Relaxed structures from a DFT study of a vacancy of C in SiC (P63mc)

They can include metastable forms and reference structures, such as a clean host or a free molecule. Learned potentials proposed many of the starting structures, and made any amorphous part.

A periodic cell (C199Si200), relaxed in r2SCAN:
399
Lattice="15.3893 0 0 -7.6947 13.3275 0 0 0 20.1545" pbc="T T T"
Si 6.139 0.001 0.003
Si 1.519 2.642 0.026
Si 13.855 2.638 0.004
Si 4.614 2.664 0.005
Si 7.693 2.666 -0.001
Si -0.004 5.321 0.003
Si 3.069 5.317 0.003
Si 6.155 5.33 -0.001
Si 9.234 5.332 0
Si 12.313 5.324 0.002
Si -1.545 7.994 0
Si 1.53 7.989 -0.001
Si 10.766 8.002 0.002
Si -3.089 10.665 0.003
Si -0.011 10.659 -0.001
Si 9.211 10.681 0.004
Si -4.648 13.323 0.026
Si 7.497 13.214 0.052
C 3.12 0.033 1.907
C 6.164 0.008 1.892
C 9.227 0 1.884
C 12.267 0.003 1.852
C -1.464 2.568 1.898
C 1.588 2.687 1.907
C 4.649 2.685 1.894
C 7.711 2.672 1.889
C 10.791 2.664 1.886
C -3.06 5.313 1.892
C 0.009 5.322 1.893
C 3.088 5.335 1.892
C 6.169 5.343 1.889
C 9.244 5.338 1.889
C -4.624 8.023 1.892
C -1.54 7.997 1.89
C 1.535 7.992 1.889
C 4.612 7.992 1.884
C 7.702 8.014 1.886
C 6.136 10.623 1.852
C -3.082 10.676 1.893
C -0.007 10.662 1.889
C 3.066 10.656 1.88
C -6.203 10.777 1.898
Si 6.164 12.445 2.287
Si 3.125 1.805 2.532
Si 6.176 1.785 2.523
Si 9.247 1.777 2.517
Si 12.333 1.761 2.511
Si -1.505 4.401 2.525
Si 7.706 4.45 2.519
Si 10.782 4.44 2.518
Si 1.555 4.453 2.532
Si 4.633 4.457 2.523
Si -3.075 7.111 2.522
Si -0.002 7.103 2.522
Si 3.079 7.11 2.52
Si 6.162 7.121 2.517
Si 9.235 7.119 2.518
Si -4.636 9.825 2.525
Si -1.545 9.775 2.522
Si 1.532 9.77 2.516
Si 4.604 9.769 2.509
Si 7.691 9.801 2.511
Si -3.062 12.449 2.532
Si 0.001 12.44 2.52
Si 3.067 12.431 2.509
Si 0.164 1.698 2.612
Si -6.143 12.622 2.612
C 6.214 12.473 4.298
C 3.099 1.79 4.429
C 6.17 1.784 4.419
C 9.246 1.78 4.412
C 12.327 1.785 4.404
C -1.527 4.441 4.417
C 7.704 4.449 4.415
C 10.781 4.445 4.413
C 1.554 4.455 4.426
C 4.629 4.453 4.419
C -3.073 7.111 4.415
C 0.004 7.11 4.417
C 3.086 7.118 4.415
C 6.164 7.118 4.412
C 9.24 7.115 4.413
C -4.612 9.786 4.417
C -1.536 9.777 4.417
C 1.544 9.777 4.412
C 4.626 9.786 4.402
C 7.709 9.785 4.404
C -3.06 12.447 4.426
C 0.012 12.442 4.415
C 3.093 12.442 4.402
C 0.031 1.803 4.476
C -6.119 12.454 4.476
Si 0.022 0.013 5.045
Si 6.172 0.007 5.044
Si 9.248 0.003 5.034
Si 12.345 0.004 4.99
Si -1.527 2.673 5.048
Si 4.636 2.677 5.047
Si 7.708 2.671 5.039
Si 10.786 2.668 5.033
Si -3.07 5.333 5.035
Si 0.009 5.334 5.043
Si 3.091 5.343 5.044
Si 6.167 5.341 5.039
Si 9.243 5.337 5.037
Si -4.612 8.004 5.035
Si -1.534 8 5.04
Si 1.544 8.001 5.038
Si 4.626 8.009 5.034
Si 7.703 8.008 5.033
Si -6.144 10.67 5.048
Si -3.071 10.67 5.043
Si 0.006 10.665 5.038
Si 3.086 10.667 5.031
Si 6.175 10.69 4.99
Si 3.108 0.016 5.067
Si 1.567 2.685 5.067
C 0.005 0.003 6.933
C 3.094 0.011 6.948
C 6.166 0.006 6.933
C 9.243 0.003 6.922
C 12.331 0 6.897
C -1.533 2.67 6.935
C 1.555 2.675 6.948
C 4.63 2.674 6.936
C 7.705 2.671 6.928
C 10.783 2.669 6.923
C -3.071 5.334 6.926
C 0.007 5.334 6.932
C 3.088 5.338 6.933
C 6.165 5.338 6.928
C 9.241 5.336 6.926
C -4.611 8.002 6.926
C -1.534 8 6.929
C 1.544 8 6.927
C 4.623 8.005 6.922
C 7.702 8.005 6.923
C -6.15 10.666 6.935
C -3.072 10.667 6.932
C 0.005 10.665 6.927
C 3.084 10.666 6.92
C 6.164 10.68 6.897
Si 10.787 0.888 7.542
Si 6.162 8.898 7.542
Si 4.626 11.556 7.541
Si 1.547 0.894 7.566
Si 4.63 0.897 7.57
Si 7.705 0.893 7.558
Si 13.857 0.891 7.556
Si 0.007 3.558 7.565
Si 3.092 3.562 7.57
Si 6.167 3.561 7.561
Si 9.243 3.558 7.556
Si 12.318 3.558 7.56
Si -1.533 6.223 7.56
Si 1.546 6.224 7.561
Si 4.626 6.228 7.558
Si 7.702 6.227 7.556
Si 10.779 6.224 7.556
Si -3.073 8.889 7.56
Si 0.005 8.888 7.558
Si 3.083 8.89 7.554
Si 9.239 8.89 7.56
Si -4.61 11.556 7.565
Si -1.533 11.555 7.561
Si 1.545 11.554 7.554
Si 7.699 11.556 7.556
C 10.779 0.889 9.443
C 3.08 8.887 9.45
C 6.159 8.892 9.443
C 1.541 11.552 9.45
C 4.62 11.553 9.442
C 1.542 0.891 9.46
C 4.623 0.893 9.463
C 7.699 0.891 9.454
C 13.852 0.89 9.452
C 0.003 3.556 9.459
C 3.084 3.558 9.463
C 6.161 3.558 9.457
C 9.238 3.556 9.452
C 12.314 3.557 9.454
C -1.536 6.221 9.456
C 1.542 6.221 9.456
C 4.621 6.223 9.454
C 7.698 6.223 9.452
C 10.776 6.222 9.452
C -3.075 8.888 9.456
C 0.002 8.887 9.454
C 9.237 8.887 9.454
C -4.614 11.553 9.459
C -1.536 11.554 9.456
C 7.696 11.552 9.452
Si 0.001 0.001 10.077
Si 3.081 0.003 10.082
Si 6.16 0.002 10.081
Si 9.238 0.002 10.072
Si 12.314 0 10.072
Si -1.537 2.667 10.077
Si 1.543 2.668 10.082
Si 4.622 2.669 10.085
Si 7.699 2.668 10.077
Si 10.776 2.666 10.073
Si -3.076 5.333 10.077
Si 0.003 5.333 10.08
Si 3.081 5.334 10.081
Si 6.159 5.335 10.078
Si 9.237 5.334 10.075
Si -4.614 7.998 10.077
Si -1.537 7.998 10.078
Si 1.541 7.999 10.076
Si 4.62 8.001 10.072
Si 7.696 8 10.073
Si -6.154 10.664 10.077
Si -3.076 10.665 10.08
Si 0.002 10.664 10.076
Si 3.081 10.664 10.07
Si 6.157 10.665 10.072
C 3.076 0.001 11.971
C 6.154 0 11.97
C 9.232 0 11.962
C 12.309 -0.001 11.961
C 15.387 -0.001 11.966
C -1.54 2.665 11.967
C 1.538 2.665 11.971
C 4.616 2.666 11.973
C 7.694 2.666 11.967
C 10.771 2.665 11.963
C -3.079 5.331 11.966
C 0 5.33 11.97
C 3.076 5.33 11.97
C 6.155 5.331 11.967
C 9.233 5.331 11.965
C -4.618 7.997 11.966
C -1.54 7.996 11.968
C 1.537 7.996 11.966
C 4.615 7.996 11.962
C 7.693 7.997 11.963
C -6.157 10.663 11.967
C -3.079 10.663 11.97
C -0.002 10.662 11.966
C 3.076 10.661 11.96
C 6.153 10.661 11.961
Si -0.002 1.776 12.598
Si 3.076 1.776 12.604
Si 6.155 1.777 12.601
Si 9.232 1.776 12.595
Si 12.309 1.776 12.593
Si -1.541 4.442 12.597
Si 1.537 4.44 12.603
Si 4.616 4.443 12.601
Si 7.694 4.443 12.597
Si 10.771 4.442 12.595
Si -3.08 7.108 12.598
Si -0.002 7.107 12.598
Si 3.076 7.107 12.596
Si 6.154 7.108 12.595
Si 9.232 7.108 12.595
Si -4.619 9.773 12.597
Si -1.541 9.773 12.598
Si 1.536 9.773 12.594
Si 4.613 9.772 12.591
Si 7.692 9.773 12.593
Si -6.158 12.439 12.598
Si -3.082 12.44 12.603
Si -0.003 12.439 12.596
Si 3.074 12.437 12.591
Si 6.152 12.438 12.593
C -0.006 1.773 14.494
C 3.071 1.774 14.502
C 6.15 1.776 14.496
C 9.229 1.775 14.491
C 12.305 1.774 14.488
C -1.544 4.441 14.492
C 1.533 4.433 14.502
C 4.612 4.44 14.496
C 7.691 4.441 14.493
C 10.768 4.441 14.491
C -3.083 7.106 14.495
C -0.006 7.104 14.494
C 3.07 7.102 14.491
C 6.151 7.106 14.491
C 9.229 7.106 14.491
C -4.622 9.771 14.492
C -1.546 9.771 14.494
C 1.53 9.769 14.49
C 4.607 9.768 14.485
C 7.689 9.771 14.488
C -6.163 12.437 14.494
C -3.089 12.439 14.502
C -0.01 12.437 14.491
C 3.067 12.434 14.485
C 6.147 12.435 14.487
Si 3.063 0 15.13
Si 6.146 -0.001 15.119
Si 1.531 2.654 15.13
Si 4.611 2.663 15.121
Si 7.69 2.664 15.116
Si 10.768 2.664 15.113
Si 13.844 2.664 15.112
Si -0.006 5.326 15.119
Si 3.071 5.325 15.119
Si 6.152 5.329 15.116
Si 9.23 5.33 15.115
Si 12.306 5.328 15.117
Si -1.545 7.994 15.117
Si 1.532 7.992 15.115
Si 4.608 7.991 15.111
Si 7.69 7.994 15.113
Si 10.767 7.995 15.117
Si -3.086 10.66 15.119
Si -0.008 10.659 15.115
Si 3.068 10.657 15.109
Si 6.145 10.656 15.106
Si 9.228 10.658 15.112
Si 1.529 13.324 15.111
Si 4.605 13.322 15.106
Si 7.685 13.323 15.114
C 3.052 0 17.029
C 1.525 2.644 17.029
C 4.608 2.661 17.011
C 7.688 2.664 17.005
C 10.766 2.664 17.002
C 13.843 2.662 16.999
C -0.008 5.323 17.009
C 3.068 5.319 17.009
C 6.15 5.327 17.005
C 9.229 5.329 17.005
C 12.305 5.326 17.009
C -1.547 7.992 17.007
C 1.529 7.989 17.004
C 4.604 7.985 16.998
C 7.69 7.993 17.002
C 10.765 7.995 17.009
C 6.137 10.649 16.99
C -3.089 10.66 17.009
C -0.012 10.658 17.004
C 3.063 10.654 16.998
C 9.226 10.658 16.999
C -1.555 13.326 17.009
C 1.522 13.323 16.998
C 4.595 13.319 16.99
C 7.671 13.315 17.003
Si 4.599 0.886 17.646
Si 7.68 0.887 17.634
Si 10.753 0.886 17.623
Si 13.825 0.882 17.615
Si -0.01 3.545 17.643
Si 3.066 3.541 17.646
Si 12.308 3.548 17.639
Si 6.149 3.551 17.637
Si 9.228 3.553 17.635
Si -1.545 6.215 17.638
Si 1.531 6.212 17.637
Si 4.607 6.209 17.634
Si 7.69 6.217 17.635
Si 10.768 6.218 17.639
Si -3.085 8.883 17.638
Si -0.009 8.881 17.635
Si 3.067 8.877 17.631
Si 6.143 8.87 17.623
Si 9.226 8.886 17.639
Si -4.63 11.548 17.643
Si -1.55 11.549 17.637
Si 1.526 11.546 17.631
Si 4.601 11.542 17.621
Si 7.676 11.533 17.615
Si 1.494 0.863 17.681
C 4.589 0.887 19.541
C 7.675 0.889 19.53
C 10.735 0.89 19.513
C 13.785 0.886 19.491
C -0.007 3.541 19.54
C 3.062 3.532 19.541
C 12.315 3.545 19.54
C 6.152 3.553 19.532
C 9.231 3.555 19.531
C -1.541 6.215 19.535
C 1.532 6.21 19.533
C 4.606 6.203 19.53
C 7.694 6.218 19.531
C 10.773 6.22 19.536
C -3.083 8.887 19.535
C -0.007 8.881 19.531
C 3.067 8.875 19.526
C 6.137 8.853 19.513
C 9.227 8.893 19.54
C 1.525 11.547 19.526
C 4.598 11.54 19.517
C 7.659 11.496 19.491
C -4.632 11.552 19.54
C -1.551 11.551 19.533
C 1.445 0.835 19.628
Si 12.26 0 20.123
Si 4.603 7.98 20.148
Si 6.13 10.619 20.123
Si 3.062 10.654 20.145
Si 1.517 13.325 20.148
Si 10.769 2.663 20.151
Si 7.69 7.996 20.151
